Relaxed crystal structures

AlSbO4 (P21212), relaxed in HSE06:
{"group": "P2_12_12", "cell": {"a": 4.938, "b": 4.456, "c": 5.456}, "sites": [["Sb", "2a", 0, 0, 0.8908], ["Al", "2b", 0, 0.5, 0.4216], ["O", "4c", 0.1607, 0.2685, 0.1392], ["O", "4c", 0.3223, 0.7307, 0.3698]]}

ScSbO4 (P2/c), relaxed in HSE06:
{"group": "P2/c", "cell": {"a": 4.773, "b": 5.651, "c": 5.166, "beta": 92.66}, "sites": [["Sc", "2f", 0.5, 0.663, 0.25], ["Sb", "2e", 0, 0.1622, 0.25], ["O", "4g", 0.2184, 0.1049, 0.934], ["O", "4g", 0.2645, 0.3828, 0.4061]]}

HfSnO4 (P21212), relaxed in HSE06:
{"group": "P2_12_12", "cell": {"a": 5.203, "b": 4.846, "c": 5.729}, "sites": [["Sn", "2a", 0, 0, 0.9242], ["Hf", "2b", 0, 0.5, 0.429], ["O", "4c", 0.1735, 0.2688, 0.1438], ["O", "4c", 0.3291, 0.7212, 0.3546]]}
